Relaxed surfaces of K4Ge19In4 (P-43n)

Miller indices refer to the conventional cell with roughly a = 11.0 Å. A slab's termination, or an adsorbate's site, needn't be the most stable one. Unless it was free, the lattice is the bulk crystal's, which may come from another functional.

A (211) slab (114 Ge, 24 In and 24 K atoms), relaxed in r2SCAN with the first 54 atoms held:
162
Lattice="15.5853 0 0 0 19.088 0 0 0 28.5629" pbc="T T F"
Ge 13.116 9.044 12.279
Ge 2.47 18.588 12.279
In 0 0.361 12.619
Ge 3.896 1.591 12.619
K 11.689 1.591 12.619
Ge 0 2.934 12.619
K 0 6.363 12.619
In 0 9.905 12.619
K 3.896 11.135 12.619
Ge 11.689 11.135 12.619
Ge 0 12.478 12.619
K 0 15.907 12.619
Ge 2.386 3.613 13.008
Ge 13.199 13.157 13.008
Ge 12.259 5.148 13.551
Ge 3.326 14.692 13.551
K 5.844 4.772 13.744
Ge 9.741 4.772 13.744
Ge 5.844 14.316 13.744
K 9.741 14.316 13.744
Ge 6.936 8.329 13.772
Ge 8.649 17.873 13.772
Ge 7.793 1.143 13.886
Ge 7.793 10.687 13.886
Ge 2.799 7.506 14.236
Ge 12.786 7.506 14.236
Ge 2.799 17.05 14.236
Ge 12.786 17.05 14.236
Ge 14.056 3.613 14.491
Ge 1.53 13.157 14.491
Ge 5.407 1.283 14.655
Ge 10.179 10.827 14.655
Ge 8.649 6.794 14.858
Ge 0.94 9.044 14.928
Ge 6.936 16.338 14.858
Ge 14.645 18.588 14.928
Ge 2.47 5.148 15.034
Ge 13.116 14.692 15.034
Ge 9.322 2.682 15.15
Ge 6.263 12.226 15.15
In 4.9 8.363 15.449
In 10.685 8.363 15.449
In 4.9 17.907 15.449
In 10.685 17.907 15.449
Ge 14.645 7.646 15.917
Ge 0.94 17.19 15.917
K 1.948 1.591 15.994
Ge 13.637 1.591 15.994
In 0 5.182 15.959
Ge 1.948 11.135 15.994
K 13.637 11.135 15.994
In 0 14.726 15.959
Ge 11.119 1.283 16.284
Ge 4.467 10.827 16.284
Ge 10.429 5.833 7.456
Ge 5.156 15.377 7.456
K 7.89 3.364 7.587
K 7.695 12.908 7.587
Ge 8.002 0.037 7.788
Ge 7.583 9.581 7.788
K 4.106 7.732 8.327
K 11.48 17.276 8.327
In 8.212 7.051 8.385
In 7.373 16.595 8.385
Ge 11.273 7.916 8.581
Ge 4.312 17.46 8.581
Ge 5.727 0.258 8.881
Ge 9.858 9.802 8.881
Ge 0.81 5.094 9.139
Ge 14.776 14.638 9.139
K 2.007 1.689 9.271
Ge 5.102 4.316 9.331
K 13.578 11.233 9.271
Ge 10.483 13.86 9.331
Ge 13.463 1.634 9.515
Ge 11.118 2.051 9.455
Ge 0.009 7.34 9.525
Ge 2.122 11.178 9.515
Ge 4.467 11.595 9.455
Ge 15.577 16.884 9.525
Ge 10.491 4.465 9.602
Ge 5.094 14.009 9.602
Ge 9.289 0.427 9.931
Ge 6.296 9.971 9.931
Ge 13.165 7.722 10.172
Ge 2.42 17.266 10.172
Ge 14.713 3.665 10.377
Ge 6.806 5.887 10.436
Ge 0.872 13.209 10.377
Ge 8.779 15.431 10.436
Ge 5.32 2.102 10.535
Ge 10.265 11.646 10.535
Ge 1.587 8.999 10.636
Ge 13.999 18.543 10.636
In 3 5.11 10.82
In 12.585 14.654 10.82
In 12.635 5.196 10.916
In 2.951 14.74 10.916
In 7.815 2.069 11.424
Ge 8.732 4.547 11.402
In 7.77 11.613 11.424
Ge 6.854 14.091 11.402
Ge 5.854 7.981 11.504
Ge 9.731 17.525 11.504
Ge 3.357 7.584 11.783
Ge 12.229 17.128 11.783
K 9.796 7.978 11.853
K 5.789 17.522 11.853
Ge 5.33 2.655 16.797
K 11.528 4.956 16.804
Ge 10.255 12.199 16.797
K 4.057 14.5 16.804
K 7.806 0.026 17.035
K 7.779 9.57 17.035
In 7.826 3.541 17.146
Ge 3.896 4.743 17.117
Ge 7.777 6.147 17.111
In 7.759 13.085 17.146
Ge 11.689 14.287 17.117
Ge 7.808 15.691 17.111
Ge 5.417 6.814 17.508
Ge 10.168 16.358 17.508
Ge 11.088 8.375 18.076
Ge 4.497 17.919 18.076
Ge 14.94 1.914 18.199
Ge 13.633 8.079 18.221
Ge 0.645 11.458 18.199
Ge 1.953 17.623 18.221
K 1.925 8.017 18.349
K 13.661 17.561 18.349
Ge 0.188 4.296 18.457
Ge 15.397 13.84 18.457
Ge 10.599 0.969 18.775
Ge 5.098 1.145 18.836
Ge 4.987 10.513 18.775
Ge 10.487 10.69 18.836
Ge 9.28 6.879 18.992
Ge 6.306 16.423 18.992
Ge 13.951 5.781 19.211
Ge 1.634 15.325 19.211
Ge 2.493 4.814 19.27
Ge 13.093 14.358 19.27
Ge 8.758 2.58 19.452
Ge 6.828 12.125 19.452
Ge 0.77 0.343 19.572
In 2.717 2.176 19.561
In 12.736 2.266 19.614
Ge 14.816 9.887 19.572
In 12.868 11.72 19.561
In 2.849 11.81 19.614
Ge 5.102 8.157 19.658
Ge 10.483 17.701 19.658
Ge 9.994 4.721 19.89
Ge 5.591 14.265 19.89
In 7.669 8.682 20.343
In 7.917 18.226 20.343
K 5.855 4.831 20.36
K 9.731 14.375 20.36
Ge 12.308 4.65 20.566
Ge 3.278 14.194 20.566
Ge 6.789 1.542 20.719
Ge 8.796 11.086 20.719

A (110) slab (76 Ge, 16 In and 16 K atoms), relaxed in r2SCAN:
108
Lattice="11.0205 0 0 0 15.5853 0 0 0 31.1453" pbc="T T F"
Ge 8.092 11.466 7.692
Ge 5.325 1.921 7.96
K 8.291 3.865 7.993
Ge 10.903 6.118 8.313
In 7.223 0.133 8.816
In 1.746 7.95 8.86
Ge 1.274 10.573 9.02
Ge 3.905 0.193 9.091
Ge 9.23 7.705 9.072
Ge 9.739 10.162 9.122
Ge 4.531 13.479 9.153
Ge 7.021 13.005 9.275
Ge 10.991 1.859 9.57
K 5.276 9.875 9.637
K 10.907 13.669 9.569
Ge 5.577 3.225 10.138
Ge 5.518 5.762 10.081
Ge 0.02 4.402 10.152
Ge 2.031 0.831 10.677
Ge 8.991 0.903 10.844
Ge 3.426 6.846 10.799
Ge 7.531 6.98 10.808
Ge 1.978 10.541 11.488
In 3.514 12.672 11.52
Ge 1.925 4.991 11.639
In 9.043 10.631 11.639
Ge 7.47 2.731 11.693
In 3.437 2.883 11.659
In 8.935 4.882 11.691
Ge 7.572 12.758 11.716
K 0.006 7.774 11.847
K 5.588 15.54 11.915
Ge 3.422 8.741 12.498
Ge 2.107 14.671 12.546
Ge 8.963 14.628 12.569
Ge 7.6 8.676 12.656
Ge 0.146 11.1 13.159
Ge 5.588 12.241 13.17
K 0.019 1.921 13.55
Ge 5.51 9.745 13.619
Ge 0.031 13.608 13.603
K 5.498 5.89 13.724
Ge 1.254 5.294 14.044
Ge 4.215 2.358 14.144
Ge 6.755 2.454 14.084
Ge 9.722 5.389 14.163
Ge 3.531 15.538 14.441
In 2.043 7.777 14.544
Ge 9.049 7.787 14.503
In 7.563 15.566 14.609
Ge 10.972 9.336 14.997
Ge 5.459 14.006 15.009
K 8.29 11.679 15.538
Ge 2.73 3.87 15.559
Ge 8.241 3.87 15.586
K 2.78 11.679 15.607
Ge 5.462 9.336 16.149
Ge 10.969 14.006 16.136
In 2.053 15.566 16.537
Ge 3.538 7.787 16.642
In 7.554 7.777 16.602
Ge 9.042 15.538 16.705
Ge 9.725 2.358 17.002
Ge 4.212 5.389 16.982
Ge 1.245 2.454 17.061
Ge 6.765 5.294 17.102
K 11.009 5.89 17.421
Ge -0.001 9.745 17.526
Ge 5.542 13.608 17.542
K 5.529 1.921 17.596
Ge 5.656 11.1 17.986
Ge 0.077 12.241 17.975
Ge 2.09 8.676 18.489
Ge 8.933 8.741 18.647
Ge 3.453 14.628 18.576
Ge 7.617 14.671 18.6
K 0.077 15.54 19.23
K 5.516 7.774 19.298
Ge 2.061 12.758 19.43
Ge 1.96 2.731 19.453
In 8.947 2.883 19.486
In 3.425 4.882 19.454
Ge 7.435 4.991 19.507
In 3.533 10.631 19.506
In 9.024 12.672 19.626
Ge 7.489 10.541 19.658
Ge 3.481 0.903 20.301
Ge 8.936 6.846 20.346
Ge 2.021 6.98 20.338
Ge 7.541 0.831 20.468
Ge 0.067 3.225 21.007
Ge 5.53 4.402 20.993
Ge 0.008 5.762 21.064
K 10.786 9.875 21.508
Ge 5.481 1.859 21.576
K 5.397 13.669 21.576
Ge 1.511 13.005 21.87
Ge 4.229 10.162 22.023
Ge 10.041 13.479 21.992
Ge 9.415 0.193 22.054
Ge 3.72 7.705 22.073
Ge 6.785 10.573 22.126
In 1.713 0.133 22.33
In 7.256 7.95 22.285
Ge 5.392 6.118 22.832
Ge 10.835 1.921 23.185
K 2.781 3.865 23.152
Ge 2.582 11.466 23.453

A (211) slab (114 Ge, 24 In and 24 K atoms), relaxed in r2SCAN with the first 66 atoms held:
162
Lattice="15.5853 0 0 0 19.088 0 0 0 29.3976" pbc="T T F"
Ge 13.116 9.044 12.279
Ge 2.47 18.588 12.279
In 0 0.361 12.619
Ge 3.896 1.591 12.619
K 11.689 1.591 12.619
Ge 0 2.934 12.619
K 0 6.363 12.619
In 0 9.905 12.619
K 3.896 11.135 12.619
Ge 11.689 11.135 12.619
Ge 0 12.478 12.619
K 0 15.907 12.619
Ge 2.386 3.613 13.008
Ge 13.199 13.157 13.008
Ge 12.259 5.148 13.551
Ge 3.326 14.692 13.551
K 5.844 4.772 13.744
Ge 9.741 4.772 13.744
Ge 5.844 14.316 13.744
K 9.741 14.316 13.744
Ge 6.936 8.329 13.772
Ge 8.649 17.873 13.772
Ge 7.793 1.143 13.886
Ge 7.793 10.687 13.886
Ge 2.799 7.506 14.236
Ge 12.786 7.506 14.236
Ge 2.799 17.05 14.236
Ge 12.786 17.05 14.236
Ge 14.056 3.613 14.491
Ge 1.53 13.157 14.491
Ge 5.407 1.283 14.655
Ge 10.179 10.827 14.655
Ge 8.649 6.794 14.858
Ge 0.94 9.044 14.928
Ge 6.936 16.338 14.858
Ge 14.645 18.588 14.928
Ge 2.47 5.148 15.034
Ge 13.116 14.692 15.034
Ge 9.322 2.682 15.15
Ge 6.263 12.226 15.15
In 4.9 8.363 15.449
In 10.685 8.363 15.449
In 4.9 17.907 15.449
In 10.685 17.907 15.449
Ge 14.645 7.646 15.917
Ge 0.94 17.19 15.917
K 1.948 1.591 15.994
Ge 13.637 1.591 15.994
In 0 5.182 15.959
Ge 1.948 11.135 15.994
K 13.637 11.135 15.994
In 0 14.726 15.959
Ge 11.119 1.283 16.284
Ge 4.467 10.827 16.284
Ge 5.323 2.682 16.778
Ge 10.262 12.226 16.778
K 7.793 0 17.119
In 7.793 3.542 17.119
Ge 3.896 4.772 17.119
K 11.689 4.772 17.119
Ge 7.793 6.115 17.119
K 7.793 9.544 17.119
In 7.793 13.086 17.119
K 3.896 14.316 17.119
Ge 11.689 14.316 17.119
Ge 7.793 15.659 17.119
K 7.871 3.396 7.493
Ge 10.418 5.862 7.488
K 7.714 12.94 7.493
Ge 5.167 15.406 7.488
Ge 7.955 0.063 7.835
Ge 7.631 9.607 7.835
In 8.176 7.066 8.394
In 7.409 16.61 8.394
Ge 11.291 7.921 8.606
Ge 4.294 17.465 8.606
Ge 5.702 0.274 8.933
Ge 9.883 9.818 8.933
Ge 0.804 5.085 9.101
Ge 14.782 14.629 9.101
K 2.034 1.696 9.181
K 13.551 11.24 9.181
Ge 5.094 4.294 9.335
Ge 10.491 13.838 9.335
Ge 11.103 2.061 9.433
Ge 4.482 11.605 9.433
Ge 0.029 7.343 9.525
Ge 15.556 16.887 9.525
Ge 13.456 1.653 9.566
Ge 10.473 4.469 9.617
Ge 2.129 11.197 9.566
Ge 5.112 14.013 9.617
Ge 9.308 0.426 9.931
Ge 6.277 9.97 9.931
Ge 13.185 7.71 10.179
Ge 2.4 17.254 10.179
Ge 14.733 3.666 10.381
Ge 6.773 5.884 10.433
Ge 0.853 13.21 10.381
Ge 8.812 15.428 10.433
Ge 5.309 2.105 10.57
Ge 1.593 9.006 10.639
Ge 10.276 11.65 10.57
Ge 13.992 18.55 10.639
In 2.989 5.137 10.792
In 12.596 14.681 10.792
In 12.637 5.179 10.914
In 2.948 14.723 10.914
In 7.826 2.073 11.419
Ge 8.712 4.564 11.409
In 7.76 11.617 11.419
Ge 6.873 14.108 11.409
Ge 5.834 7.987 11.485
Ge 9.751 17.531 11.485
Ge 3.351 7.597 11.768
Ge 12.234 17.141 11.768
K 9.785 7.975 11.858
K 5.8 17.519 11.858
Ge 5.437 6.83 17.518
Ge 10.149 16.374 17.518
Ge 11.078 8.377 18.05
Ge 4.507 17.921 18.05
Ge 14.91 1.943 18.246
Ge 13.649 8.08 18.212
Ge 0.675 11.487 18.246
Ge 1.936 17.624 18.212
K 1.935 8.007 18.302
K 13.651 17.551 18.302
Ge 0.189 4.31 18.458
Ge 15.396 13.854 18.458
Ge 10.607 0.994 18.792
Ge 5.084 1.162 18.84
Ge 4.978 10.538 18.792
Ge 10.502 10.706 18.84
Ge 9.279 6.861 19.01
Ge 6.306 16.405 19.01
Ge 2.494 4.812 19.277
Ge 14.011 5.811 19.323
Ge 13.091 14.356 19.277
Ge 1.574 15.355 19.323
Ge 8.728 2.575 19.443
Ge 6.857 12.119 19.443
In 2.694 2.18 19.549
In 12.891 11.724 19.549
Ge 0.748 0.329 19.604
Ge 14.837 9.873 19.604
In 12.737 2.258 19.728
Ge 5.073 8.163 19.67
In 2.849 11.802 19.728
Ge 10.513 17.707 19.67
Ge 9.975 4.717 19.99
Ge 5.61 14.261 19.99
K 5.867 4.811 20.293
K 9.718 14.355 20.293
In 7.63 8.67 20.365
In 7.956 18.214 20.365
Ge 6.778 1.524 20.734
Ge 12.316 4.664 20.671
Ge 8.808 11.068 20.734
Ge 3.269 14.208 20.671
K 11.903 8.219 21.277
K 3.682 17.763 21.277

A (111) slab (76 Ge, 16 In and 16 K atoms), relaxed in r2SCAN with the first 45 atoms held:
108
Lattice="15.5853 0 0 7.7927 13.4973 0 0 0 28.8937" pbc="T T F"
Ge 2.799 1.616 12.351
Ge 12.786 1.616 12.351
Ge 7.793 10.265 12.351
Ge 14.645 3.298 12.492
Ge 20.992 11.034 12.492
Ge 11.119 12.663 12.492
Ge 13.637 5.624 12.799
K 17.533 5.624 12.799
K 11.689 8.998 12.799
Ge 19.482 8.998 12.799
Ge 13.637 12.372 12.799
K 17.533 12.372 12.799
Ge 6.936 1.153 13.175
In 4.9 2.829 13.209
In 10.685 2.829 13.209
Ge 11.119 5.431 13.175
Ge 5.323 6.914 13.175
In 7.793 7.839 13.209
Ge 16.525 2.309 13.89
Ge 9.322 11.529 13.89
Ge 20.908 13.157 13.89
Ge 15.585 8.998 14.143
K 7.793 4.499 14.39
In 0 0 14.751
Ge 14.729 6.738 14.821
Ge 17.971 9.387 14.821
Ge 14.056 10.87 14.821
Ge 7.793 1.267 15.533
Ge 4.993 6.115 15.533
Ge 10.592 6.115 15.533
Ge 10.179 2.036 15.673
Ge 4.467 3.664 15.673
Ge 8.733 7.797 15.673
K 3.896 0 15.981
Ge 11.689 0 15.981
Ge 1.948 3.374 15.981
K 13.637 3.374 15.981
K 5.844 10.123 15.981
Ge 9.741 10.123 15.981
Ge 16.442 5.652 16.357
In 12.693 7.328 16.39
In 18.478 7.328 16.39
Ge 12.259 9.93 16.357
Ge 18.055 11.413 16.357
In 15.585 12.338 16.39
K 15.585 8.998 7.427
Ge 0 0 8.271
Ge 2.417 0.55 8.297
Ge 13.9 1.818 8.297
Ge 7.061 11.129 8.297
Ge 15.408 5.919 8.79
Ge 18.341 10.384 8.79
Ge 13.008 10.691 8.79
K 5.783 1.149 9.494
K 11.699 4.433 9.494
K 5.896 7.915 9.494
Ge 17.698 6.396 9.694
Ge 12.276 8.47 9.694
Ge 16.783 12.129 9.694
Ge 9.808 0.885 9.887
In 15.458 3.44 9.87
Ge 3.655 4.561 9.887
Ge 9.915 8.051 9.887
In 20.462 11.667 9.87
In 10.835 11.887 9.87
Ge 12.331 0.848 10.005
Ge 2.362 2.395 10.005
Ge 8.686 10.255 10.005
Ge 14.058 6.976 10.649
Ge 18.1 8.686 10.649
Ge 14.598 11.332 10.649
Ge 7.793 4.499 10.728
K 0 0 11.363
In 15.585 8.998 11.501
Ge 8.597 2.244 11.615
Ge 5.437 4.93 11.615
Ge 9.343 6.324 11.615
Ge 6.247 2.522 17.09
Ge 10.277 4.149 17.09
Ge 6.853 6.826 17.09
Ge 0 0 17.358
K 15.585 8.998 17.485
Ge 13.212 0.445 17.99
Ge 1.572 1.833 17.99
Ge 8.594 11.219 17.99
In 7.793 4.499 18.13
Ge 5.549 0.799 18.735
Ge 12.119 4.406 18.735
Ge 5.71 8.292 18.735
Ge 15.734 5.884 18.824
Ge 12.814 10.426 18.824
Ge 18.208 10.684 18.824
Ge 13.318 6.603 18.882
Ge 18.793 8.232 18.882
Ge 14.645 12.159 18.882
K 9.675 1.034 19.129
K 3.851 4.602 19.129
K 9.853 7.862 19.129
In 15.419 3.328 19.325
In 20.579 11.689 19.325
In 10.758 11.977 19.325
Ge 3.323 1.058 19.618
Ge 13.007 2.349 19.618
Ge 7.048 10.09 19.618
Ge 17.319 6.937 20.473
Ge 12.933 8.527 20.473
Ge 16.503 11.53 20.473
In 15.585 8.998 20.868

A (100) slab (38 Ge, 8 In and 8 K atoms), relaxed in r2SCAN with the first 21 atoms held:
54
Lattice="11.0205 0 0 0 11.0205 0 0 0 25.3695" pbc="T T F"
Ge 2.077 5.451 10.75
Ge 8.944 5.569 10.75
Ge 2.755 0 12.02
Ge 8.265 0 12.02
Ge 4.24 2.077 11.961
K 0 2.755 12.02
K 5.51 5.51 12.02
K 0 8.265 12.02
Ge 6.78 8.944 11.961
Ge 6.78 2.077 12.079
Ge 4.24 8.944 12.079
Ge 8.944 5.451 13.29
Ge 2.077 5.569 13.29
Ge 7.49 3.531 13.999
Ge 3.531 7.49 13.999
Ge 1.27 0.059 14.097
In 3.465 3.465 14.065
In 7.555 7.555 14.065
Ge 9.75 10.961 14.097
K 5.51 0 14.775
Ge 0 5.51 14.775
Ge 10.926 3.661 7.415
Ge 0.094 7.359 7.415
In 1.7 2.162 8.609
In 9.32 8.858 8.609
Ge 5.43 4.3 8.689
Ge 5.59 6.721 8.689
Ge 9.514 2.258 8.772
Ge 1.507 8.763 8.772
K 5.51 0 9.304
Ge 0 5.51 9.256
In 7.542 3.452 9.948
In 3.479 7.568 9.948
Ge 9.757 0.152 9.96
Ge 3.531 3.517 10.028
Ge 7.489 7.504 10.028
Ge 1.263 10.869 9.96
In 9.189 2.157 15.546
Ge 5.578 4.208 15.534
Ge 5.442 6.812 15.534
In 1.832 8.864 15.546
Ge 1.853 1.984 15.588
Ge 9.167 9.036 15.588
Ge 0.2 3.624 16.513
Ge 10.821 7.396 16.513
Ge 3.606 1.162 17.166
Ge 7.415 9.859 17.166
Ge 7.412 1.2 17.315
Ge 3.609 9.82 17.315
K 8.196 5.421 17.501
K 2.824 5.599 17.501
Ge 5.485 2.732 17.669
Ge 5.535 8.289 17.669
K 0 0 17.93

A (100) slab (38 Ge, 8 In and 8 K atoms), relaxed in r2SCAN with the first 21 atoms held:
54
Lattice="11.0205 0 0 0 11.0205 0 0 0 25.3695" pbc="T T F"
Ge 2.077 5.451 10.75
Ge 8.944 5.569 10.75
Ge 2.755 0 12.02
Ge 8.265 0 12.02
Ge 4.24 2.077 11.961
K 0 2.755 12.02
K 5.51 5.51 12.02
K 0 8.265 12.02
Ge 6.78 8.944 11.961
Ge 6.78 2.077 12.079
Ge 4.24 8.944 12.079
Ge 8.944 5.451 13.29
Ge 2.077 5.569 13.29
Ge 7.49 3.531 13.999
Ge 3.531 7.49 13.999
Ge 1.27 0.059 14.097
In 3.465 3.465 14.065
In 7.555 7.555 14.065
Ge 9.75 10.961 14.097
K 5.51 0 14.775
Ge 0 5.51 14.775
Ge 10.915 3.642 7.398
Ge 0.105 7.378 7.398
In 1.707 2.177 8.602
In 9.314 8.844 8.602
Ge 5.438 4.317 8.73
Ge 5.582 6.704 8.73
Ge 9.505 2.275 8.795
Ge 1.516 8.745 8.795
Ge 0 5.51 9.25
K 5.51 0 9.315
Ge 9.754 0.148 9.942
Ge 1.266 10.873 9.942
Ge 3.514 3.505 10.022
In 7.543 3.456 9.965
Ge 7.506 7.515 10.022
In 3.478 7.564 9.965
Ge 1.815 2.036 15.546
In 9.151 2.138 15.526
Ge 5.576 4.228 15.464
Ge 5.444 6.793 15.464
In 1.869 8.882 15.526
Ge 9.205 8.984 15.546
Ge 0.142 3.613 16.496
Ge 10.879 7.408 16.496
Ge 3.504 1.184 17.167
Ge 7.516 9.836 17.167
Ge 5.528 2.446 17.273
K 8.295 5.419 17.334
K 2.725 5.602 17.334
Ge 5.492 8.575 17.273
Ge 7.588 1.206 17.547
Ge 3.433 9.814 17.547
K 0 0 17.869

A (210) slab (114 Ge, 24 In and 24 K atoms), relaxed in r2SCAN with the first 66 atoms held:
162
Lattice="11.0205 0 0 0 24.6425 0 0 0 30.0935" pbc="T T F"
Ge 5.451 19.675 12.031
Ge 3.531 21.293 12.015
In 7.555 21.264 12.103
Ge 6.78 23.767 12.404
Ge 4.24 23.661 12.456
Ge 1.979 7.584 12.709
In 8.975 7.672 12.738
Ge 3.433 5.55 12.933
Ge 7.587 5.444 12.986
K 5.51 2.464 13.055
Ge 0 14.786 13.055
Ge 10.961 19.315 13.113
Ge 1.27 1.831 13.306
Ge 9.75 1.884 13.412
In 3.465 9.577 13.373
Ge 7.49 9.666 13.402
Ge 2.077 13.431 13.666
Ge 8.944 13.484 13.772
Ge 5.569 15.96 13.888
In 2.045 20.629 14.008
Ge 9.041 20.599 14.096
Ge 0.059 17.042 14.249
Ge 2.755 0 14.288
Ge 8.265 0 14.288
Ge 5.51 6.161 14.288
Ge 0.059 7.6 14.326
K 5.51 12.321 14.288
Ge 5.51 18.482 14.288
Ge 9.041 4.043 14.479
In 2.045 4.014 14.567
Ge 5.569 8.682 14.687
Ge 8.944 11.159 14.803
Ge 2.077 11.212 14.909
Ge 7.49 14.977 15.173
In 3.465 15.065 15.202
Ge 9.75 22.759 15.163
Ge 1.27 22.812 15.269
Ge 10.961 5.328 15.462
Ge 0 9.857 15.52
K 5.51 22.178 15.52
Ge 3.433 19.093 15.642
Ge 7.587 19.199 15.589
In 8.975 16.97 15.837
Ge 1.979 17.058 15.867
Ge 4.24 0.982 16.119
Ge 6.78 0.876 16.171
In 7.555 3.379 16.472
Ge 5.451 4.967 16.544
Ge 3.531 3.35 16.56
K 0 1.232 16.752
K 2.755 7.393 16.752
K 8.265 7.393 16.752
K 0 13.553 16.752
K 0 19.714 16.752
Ge 3.531 11.436 16.943
Ge 5.451 9.818 16.959
In 7.555 11.407 17.031
Ge 6.78 13.91 17.332
Ge 4.24 13.804 17.385
Ge 1.979 22.37 17.637
In 8.975 22.458 17.666
Ge 7.587 20.229 17.914
Ge 3.433 20.335 17.861
Ge 0 4.929 17.984
Ge 10.961 9.458 18.041
K 5.51 17.25 17.984
Ge 1.845 17.501 7.547
Ge 7.351 15.135 7.826
Ge 10.804 4.34 7.882
In 8.608 17.462 8.087
Ge 7.436 19.841 8.195
K 5.391 12.445 8.297
K 5.426 22.482 8.325
Ge 1.088 11.619 8.477
Ge 5.67 1.276 8.626
Ge 3.29 15.891 8.57
Ge 10.981 24.547 8.614
In 3.394 19.241 8.717
In 1.803 5.663 9.007
Ge 9.731 11.714 9.027
Ge 1.954 23.315 9.058
Ge 9.261 5.7 9.235
Ge 8.234 9.787 9.225
Ge 0.044 2.294 9.327
Ge 0.009 17.444 9.322
Ge 9.053 23.316 9.305
Ge 8.987 14.04 9.425
In 1.97 13.852 9.521
Ge 5.618 16.168 9.46
Ge 5.8 18.679 9.741
Ge 5.57 3.426 9.821
Ge 2.341 10.074 9.784
Ge 8.955 20.916 9.885
Ge 2.012 21.115 10.059
Ge 7.317 0.182 10.204
In 3.692 0.374 10.215
Ge 9.748 7.969 10.191
Ge 1.26 7.967 10.332
Ge 10.938 15.18 10.515
K 5.517 7.454 10.561
Ge 0.01 19.653 10.588
Ge 3.467 4.306 10.742
Ge 7.61 4.463 10.692
In 8.953 2.127 10.888
Ge 1.991 2.259 10.92
Ge 6.844 10.725 11.205
Ge 4.268 10.877 11.202
In 7.571 13.27 11.506
Ge 3.502 13.253 11.582
Ge 5.449 14.864 11.628
K 8.267 17.241 11.938
K 0.018 4.871 11.953
K 2.727 17.198 11.969
K 10.941 10.949 12.085
K 0.078 23.291 12.089
Ge 1.253 16.678 18.246
Ge 9.737 16.654 18.345
In 3.46 24.377 18.305
Ge 7.45 24.445 18.314
Ge 2.094 3.566 18.627
Ge 8.952 3.617 18.708
Ge 5.585 6.01 18.876
K 5.571 2.498 19.008
In 1.976 10.906 18.97
Ge 8.999 10.642 19.083
Ge 0.019 7.193 19.203
Ge 5.667 8.536 19.174
Ge 2.743 14.842 19.213
Ge 5.517 20.895 19.218
Ge 8.186 14.811 19.262
Ge 0.058 22.364 19.257
Ge 9.082 18.837 19.463
In 1.879 18.921 19.568
Ge 5.551 23.438 19.619
Ge 9.027 1.215 19.669
Ge 9.813 12.924 19.671
Ge 1.997 1.302 19.855
Ge 3.343 8.931 20.002
Ge 7.511 4.998 20.221
Ge 1.146 13.092 20.219
In 3.485 5.087 20.301
K 5.315 12.27 20.39
In 8.684 7.305 20.522
Ge 10.841 20.226 20.692
Ge 10.992 24.569 20.667
Ge 1.972 7.167 20.767
Ge 7.416 9.615 20.767
Ge 4.394 15.815 20.906
Ge 3.982 18.152 20.987
In 7.139 17.971 21.204
Ge 6.843 15.295 21.404
K 0.076 16.343 21.495
Ge 3.829 1.361 21.604
K 10.939 3.61 21.576
Ge 5.453 19.994 21.649
K 2.604 22.11 21.59
K 8.217 22.145 21.553
In 7.24 1.27 21.798
K 0.009 9.996 21.787
Ge 5.335 24.028 22.085
Ge 4.578 3.569 22.156
Ge 6.998 3.863 22.417
